Relaxed surfaces of Sr3Cu2As2F2 (R-3m)

Miller indices refer to the conventional cell with roughly a = 4.2 Å, c = 35.5 Å. A slab's termination, or an adsorbate's site, needn't be the most stable one. Unless it was free, the lattice is the bulk crystal's, which may come from another functional.

A (0001) slab (2 As, 2 Cu, 2 F and 3 Sr atoms), relaxed in r2SCAN:
9
Lattice="4.2084 0 0 -2.1042 3.6446 0 0 0 25.7612" pbc="T T F"
F 0 0 7.761
Sr 0 2.43 8.578
Cu 0 0 10.744
As 2.104 1.215 10.728
Sr 0 2.43 12.881
As 0 0 15.033
Cu 2.104 1.215 15.017
Sr 0 2.43 17.183
F 2.104 1.215 18

A (1 1 -2 12) slab (12 As, 12 Cu, 12 F and 18 Sr atoms), relaxed in r2SCAN:
54
Lattice="7.2892 0 0 2.4297 14.6372 0 0 0 25.9374" pbc="T T F"
Sr 7.574 3.346 7.956
As 1.27 0.547 8.125
F 2.531 4.084 8.292
Cu 6.301 0.31 8.465
Sr 2.353 12.154 8.685
As 8.482 9.327 9.084
F 7.553 5.168 9.409
Sr 3.619 2.227 9.493
Cu 3.42 9.044 9.477
Sr 2.425 6.17 9.691
F 6.005 2.967 9.841
Cu 4.798 13.862 9.814
As 7.2 13.936 9.876
Sr 6.088 10.933 10.346
As 4.954 7.994 10.841
Cu 7.371 8.045 10.808
F 3.676 4.281 10.914
Sr 7.31 1.059 11.207
Sr 6.088 5.051 11.335
As 3.618 12.721 11.591
Cu 8.475 12.723 11.587
F 2.425 1.806 11.671
Sr 2.381 9.804 12.178
F 7.285 3.136 12.547
As 1.259 6.805 12.596
Cu 3.679 6.887 12.617
Sr 6.058 14.514 12.847
Sr 2.446 3.871 13.091
Cu 4.825 11.497 13.32
As 7.245 11.58 13.341
F 6.078 0.611 13.39
Sr 6.124 8.58 13.759
F 3.65 1.941 14.266
As 4.886 5.664 14.346
Cu 7.318 5.661 14.35
Sr 2.416 13.334 14.602
Sr 6.053 2.688 14.73
F 4.828 14.103 15.024
Cu 8.422 10.339 15.13
As 3.55 10.39 15.097
Sr 2.416 7.452 15.591
F 7.359 0.78 16.096
As 1.304 4.448 16.062
Cu 3.707 4.522 16.123
Sr 6.079 12.214 16.246
Sr 2.456 1.52 16.445
Cu 5.084 9.34 16.461
F 8.24 13.217 16.529
As 7.311 9.057 16.854
Sr 6.151 6.23 17.252
Cu 7.062 3.437 17.473
F 5.973 14.3 17.645
As 4.804 3.2 17.813
Sr 5.79 0.401 17.982

A (11-20) slab (10 As, 10 Cu, 10 F and 15 Sr atoms), relaxed in r2SCAN:
45
Lattice="7.2892 0 0 2.4297 11.9751 0 0 0 23.8169" pbc="T T F"
As 5.043 2.205 7.597
As 4.676 9.77 7.597
Sr 0 0 7.653
Sr 7.332 4.366 7.885
Sr 2.387 7.609 7.885
Cu 2.774 2.143 8.011
F 2.328 5.22 7.987
F 7.391 6.755 7.987
Cu 6.945 9.832 8.011
Sr 3.645 0 9.785
As 1.195 2.133 9.786
Cu 6.039 2.093 9.784
Sr 3.698 4.329 9.813
Sr 6.021 7.646 9.813
As 8.524 9.843 9.786
Cu 3.68 9.882 9.784
F 6.076 5.166 9.893
F 3.643 6.809 9.893
Sr 0 0 11.908
Cu 2.465 2.107 11.908
As 4.887 2.129 11.908
Sr 7.31 4.314 11.908
F 2.415 5.163 11.908
F 7.304 6.812 11.908
Sr 2.409 7.661 11.908
As 4.832 9.846 11.908
Cu 7.254 9.868 11.908
F 6.076 5.166 13.924
F 3.643 6.809 13.924
Sr 3.645 0 14.031
As 1.195 2.133 14.031
Cu 6.039 2.093 14.033
Sr 3.698 4.329 14.004
Sr 6.021 7.646 14.004
As 8.524 9.843 14.031
Cu 3.68 9.882 14.033
Cu 2.774 2.143 15.806
F 2.328 5.22 15.83
F 7.391 6.755 15.83
Cu 6.945 9.832 15.806
Sr 7.332 4.366 15.932
Sr 2.387 7.609 15.932
Sr 0 0 16.164
As 5.043 2.205 16.22
As 4.676 9.77 16.22

A (01-15) slab (8 As, 8 Cu, 8 F and 12 Sr atoms), relaxed in r2SCAN:
36
Lattice="4.2084 0 0 2.1042 13.4276 0 0 0 27.7527" pbc="T T F"
Cu 2.104 1.066 7.993
Sr 4.208 3.701 7.986
As 4.208 0.738 8.801
Sr 4.208 11.497 8.873
F 2.104 3.891 9.159
F 4.208 5.639 9.246
As 2.104 9.322 9.222
Cu 4.208 8.745 10.235
Sr 2.104 6.313 10.298
Sr 2.104 2.152 11.042
Cu 2.104 13.024 10.972
F 2.104 4.363 12.111
As 4.208 12.616 12.07
Sr 2.104 10.084 12.239
F 4.208 2.409 12.427
As 4.208 7.625 12.431
Cu 2.104 7.112 13.513
Sr 4.208 4.646 13.552
Sr 4.208 0.538 14.201
Cu 4.208 11.499 14.239
F 4.208 2.775 15.326
As 2.104 10.986 15.322
Sr 4.208 8.527 15.514
F 2.104 0.821 15.641
As 2.104 5.996 15.683
Sr 2.104 3.032 16.71
Cu 4.208 5.588 16.781
Cu 2.104 9.866 17.517
Sr 4.208 12.299 17.455
As 4.208 9.289 18.531
F 2.104 12.972 18.506
F 2.104 1.293 18.593
Sr 2.104 7.114 18.879
As 4.208 4.446 18.952
Sr 4.208 1.483 19.766
Cu 2.104 4.118 19.76

A (10-17) slab (8 As, 8 Cu, 8 F and 12 Sr atoms), relaxed in r2SCAN:
36
Lattice="4.2084 0 0 -2.1042 14.6875 0 0 0 26.2396" pbc="T T F"
F 0 5.733 7.878
As 0 9.425 8.009
Sr 2.104 7.104 8.18
Cu 0 0.597 8.592
Sr 0 12.423 8.71
Cu 2.104 10.165 8.869
Sr 0 3.732 9.154
As 2.104 1.064 9.253
F 2.104 4.98 9.667
F 2.104 7.664 10.745
As 2.104 11.615 10.915
Sr 0 9.055 11.13
Cu 2.104 2.418 11.327
Sr 2.104 14.674 11.673
Cu 0 12.305 11.896
Sr 2.104 5.659 12.127
As 0 3.135 12.293
F 0 7.002 12.616
F 0 9.795 13.624
As 0 13.663 13.947
Sr 2.104 11.138 14.112
Cu 0 4.493 14.343
Sr 2.104 2.123 14.566
Cu 2.104 14.38 14.912
Sr 0 7.742 15.11
As 2.104 5.182 15.325
F 2.104 9.133 15.495
F 2.104 11.817 16.572
As 0 1.046 16.986
Sr 0 13.066 17.086
Cu 2.104 6.632 17.371
Sr 0 4.374 17.529
Cu 2.104 1.514 17.647
Sr 2.104 9.694 18.06
As 0 7.373 18.231
F 0 11.064 18.361

A (01-18) slab (8 As, 8 Cu, 8 F and 12 Sr atoms), relaxed in r2SCAN:
36
Lattice="4.2084 0 0 0 15.4228 0 0 0 26.7933" pbc="T T F"
F 0 7.099 8.227
Cu 2.104 2.252 8.696
As 0 12.248 8.811
Sr 2.104 14.475 8.876
Sr 0 5.055 9.28
As 0 1.818 9.372
Sr 0 9.134 9.418
Cu 2.104 11.466 9.66
F 2.104 4.885 10.553
F 0 6.691 11.032
Cu 0 0.166 11.197
As 2.104 9.895 11.628
Sr 2.104 2.662 11.848
Sr 0 12.42 11.916
As 2.104 14.921 12.17
Sr 2.104 6.791 12.314
Cu 0 9.216 12.656
F 0 2.667 13.274
F 2.104 4.557 13.519
Cu 2.104 13.43 14.137
Sr 0 0.433 14.479
As 0 7.725 14.623
Sr 0 4.562 14.946
Sr 2.104 10.227 14.877
As 0 12.752 15.165
Cu 2.104 7.058 15.596
F 2.104 0.533 15.762
F 0 2.338 16.24
Cu 0 11.18 17.134
As 2.104 5.406 17.422
Sr 2.104 13.513 17.375
Sr 2.104 2.168 17.514
Sr 0 8.172 17.917
As 2.104 10.398 17.983
Cu 0 4.971 18.097
F 2.104 0.125 18.566

A (0 2 -2 13) slab (14 As, 14 Cu, 14 F and 21 Sr atoms), relaxed in r2SCAN with the first 21 atoms held:
63
Lattice="4.2084 0 0 2.1042 28.6887 0 0 0 26.2473" pbc="T T F"
As 4.208 14.181 11.429
Sr 2.104 16.65 11.602
As 4.208 19.12 11.776
Cu 2.104 4.413 12.264
Sr 4.208 11.046 12.273
F 4.208 24.329 12.3
F 2.104 22.313 12.426
Sr 4.208 6.907 12.453
Cu 2.104 13.54 12.462
As 2.104 27.522 12.95
Sr 2.104 1.303 13.124
As 4.208 3.773 13.297
F 4.208 8.981 13.821
Cu 4.208 17.754 13.785
Sr 2.104 24.387 13.794
F 2.104 6.965 13.947
Sr 2.104 20.248 13.975
Cu 4.208 26.882 13.983
As 2.104 12.174 14.472
Sr 4.208 14.644 14.645
As 2.104 17.114 14.818
Cu 4.208 21.452 7.901
Sr 2.104 24.082 8.141
F 2.104 10.972 8.263
Sr 4.208 18.393 8.401
As 2.104 16.19 8.48
As 2.104 21.035 8.667
Sr 2.104 13.109 9.283
F 4.208 24.132 9.33
Cu 4.208 6.212 9.389
Cu 4.208 15.48 9.358
Sr 2.104 9.016 9.505
F 2.104 25.885 9.576
As 2.104 0.895 9.99
Sr 4.208 3.134 10
As 2.104 5.841 10.165
Cu 2.104 19.662 10.701
Sr 4.208 26.459 10.702
F 4.208 9.017 10.808
Cu 4.208 0.211 10.929
F 2.104 10.912 11.001
Sr 4.208 22.215 11.02
Sr 2.104 9.08 15.227
F 4.208 20.382 15.246
Cu 4.208 2.394 15.318
F 2.104 22.277 15.439
Sr 2.104 4.836 15.545
Cu 4.208 11.632 15.546
As 4.208 25.453 16.083
Sr 2.104 28.161 16.247
As 2.104 1.711 16.258
F 4.208 5.409 16.672
Sr 4.208 22.279 16.742
F 2.104 7.163 16.917
Cu 2.104 15.814 16.89
Cu 2.104 25.082 16.858
Sr 4.208 18.186 16.964
As 4.208 10.259 17.58
Sr 2.104 12.901 17.846
As 4.208 15.104 17.768
F 4.208 20.322 17.985
Sr 4.208 7.212 18.106
Cu 2.104 9.843 18.346
